Relaxed point defects in CuGa2AsSe2 (I-4m2)

Each is one defect in a periodic cell, named by the atoms that it adds and removes. Nearby atoms may have rearranged, and its site needn't be the most stable one. Unless it was free, the lattice is the bulk crystal's, which may come from another functional.

As in place of one Se atom (As26Cu25Ga50Se49, charge -1), relaxed in r2SCAN:
150
Lattice="-9.9075 -9.9075 -8.4607 -9.9075 9.9075 -8.4607 9.9075 -9.9075 -8.4607" pbc="T T T"
Ga -7.924 -11.885 -22.568
Ga -11.885 -7.924 -22.57
Ga -7.926 -7.922 -22.568
As -5.936 -11.891 -21.161
As -5.942 -7.922 -21.156
As -9.906 -7.92 -21.147
Ga -5.938 -13.871 -19.737
Ga -9.905 -9.899 -19.722
Ga -5.944 -9.911 -19.743
Ga -13.866 -5.931 -19.747
Ga -9.903 -5.943 -19.719
Ga -5.942 -5.931 -19.745
Se -3.963 -13.864 -18.277
Se -7.91 -9.901 -18.285
Se -3.955 -9.91 -18.288
Se -11.903 -5.955 -18.287
Se -7.905 -5.955 -18.285
Se -3.956 -5.946 -18.286
Se -15.846 -1.989 -18.279
Se -11.886 -1.987 -18.286
Se -7.92 -1.987 -18.284
Se -3.962 -1.99 -18.278
Cu -3.971 -11.889 -16.917
Cu -7.922 -7.932 -16.887
Cu -3.954 -7.932 -16.928
Cu -11.885 -3.974 -16.924
Cu -7.943 -3.975 -16.925
Cu -3.971 -3.972 -16.918
As -9.91 -7.923 -15.692
Se -1.982 -15.849 -15.565
Se -5.953 -11.877 -15.562
Se -1.981 -11.884 -15.565
Se -5.916 -7.921 -15.558
Se -1.977 -7.922 -15.559
Se -13.867 -3.971 -15.565
Se -5.954 -3.973 -15.566
Se -1.982 -3.961 -15.564
Se -9.912 -3.949 -15.554
Se -17.838 0.002 -15.564
Se -13.873 0.003 -15.566
Se -9.911 0.008 -15.566
Se -5.948 0 -15.566
Se -1.982 0 -15.565
Ga -9.903 -9.801 -14.204
Ga -9.903 -6.045 -14.205
Ga -5.946 -13.86 -14.116
Ga -1.978 -13.866 -14.111
Ga 1.982 -13.867 -14.109
Ga -5.959 -9.894 -14.095
Ga -1.98 -9.904 -14.106
Ga 1.987 -9.904 -14.107
Ga -13.846 -5.951 -14.097
Ga -5.962 -5.95 -14.093
Ga -1.979 -5.939 -14.104
Ga 1.986 -5.939 -14.107
Ga -13.863 -1.988 -14.119
Ga -9.905 -1.985 -14.12
Ga -5.947 -1.991 -14.118
Ga -1.98 -1.978 -14.107
Ga -13.87 1.986 -14.112
Ga -9.906 1.983 -14.111
Ga -5.942 1.985 -14.114
As -3.962 -13.859 -12.7
As 0.001 -13.871 -12.687
As 3.97 -13.858 -12.702
As -7.949 -9.911 -12.703
As -3.96 -9.901 -12.691
As 0.004 -9.903 -12.689
As 3.969 -9.901 -12.696
As -11.852 -5.937 -12.704
As -7.954 -5.938 -12.701
As -3.961 -5.943 -12.692
As 0.005 -5.938 -12.688
As 3.969 -5.943 -12.695
As -11.887 -1.986 -12.697
As -7.924 -1.986 -12.696
As -3.966 -1.982 -12.699
As 0.002 -1.973 -12.688
As -11.888 1.985 -12.694
As -7.923 1.984 -12.696
As -3.96 1.987 -12.698
Ga -7.918 -11.871 -11.282
Ga -3.96 -11.88 -11.275
Ga 0.005 -11.886 -11.274
Ga 3.969 -11.88 -11.277
Ga -11.886 -7.924 -11.302
Ga -7.919 -7.925 -11.3
Ga -3.962 -7.922 -11.273
Ga 0.006 -7.921 -11.273
Ga 3.976 -7.922 -11.276
Ga -11.889 -3.975 -11.283
Ga -7.915 -3.976 -11.283
Ga -3.961 -3.962 -11.276
Ga 0.004 -3.955 -11.273
Ga -11.884 -0.003 -11.285
Ga -7.923 -0.003 -11.286
Ga -3.955 -0.002 -11.285
Ga -11.886 3.972 -11.283
Ga -7.923 3.972 -11.285
Se -9.904 -7.927 -9.835
Se -5.941 -7.929 -9.822
Se -1.978 -7.927 -9.823
Se 1.989 -7.928 -9.825
Se 5.952 -7.928 -9.821
Se -9.903 -3.965 -9.825
Se -5.936 -3.959 -9.816
Se -1.981 -3.96 -9.824
Se 1.987 -3.961 -9.824
Se -9.904 -0.001 -9.825
Se -5.946 -0.004 -9.831
Se -1.993 0.011 -9.823
Se -9.904 3.96 -9.825
Se -5.947 3.963 -9.828
Se -9.903 7.924 -9.821
Cu -5.952 -9.913 -8.465
Cu -1.987 -9.914 -8.466
Cu 1.975 -9.914 -8.466
Cu 5.94 -9.913 -8.465
Cu -9.913 -5.953 -8.471
Cu -5.952 -5.95 -8.465
Cu -1.985 -5.946 -8.465
Cu 1.974 -5.948 -8.466
Cu 5.94 -5.948 -8.466
Cu -9.912 -1.988 -8.467
Cu -5.946 -1.982 -8.458
Cu -1.979 -1.977 -8.464
Cu 1.967 -1.981 -8.463
Cu -9.914 1.977 -8.466
Cu -5.969 1.975 -8.474
Cu -9.913 5.94 -8.465
Cu -5.948 5.936 -8.458
Cu -1.994 1.985 -8.422
Se -7.93 -5.941 -7.103
Se -3.965 -5.942 -7.107
Se -0.003 -5.948 -7.101
Se 3.959 -5.941 -7.107
Se -7.93 -1.977 -7.104
Se -3.96 -1.969 -7.102
Se -0.003 -1.987 -7.097
Se -7.937 1.985 -7.1
Se -4.001 1.986 -7.102
Se -7.93 5.947 -7.104
Ga -3.955 -3.953 -5.656
Ga 0.003 -3.95 -5.659
Ga -3.939 0.015 -5.637
As -1.978 -3.953 -4.236
As 1.985 -3.953 -4.235
As -1.948 -0.003 -4.244
Ga -1.979 -1.964 -2.821
Cu -0.005 0.001 -0.009
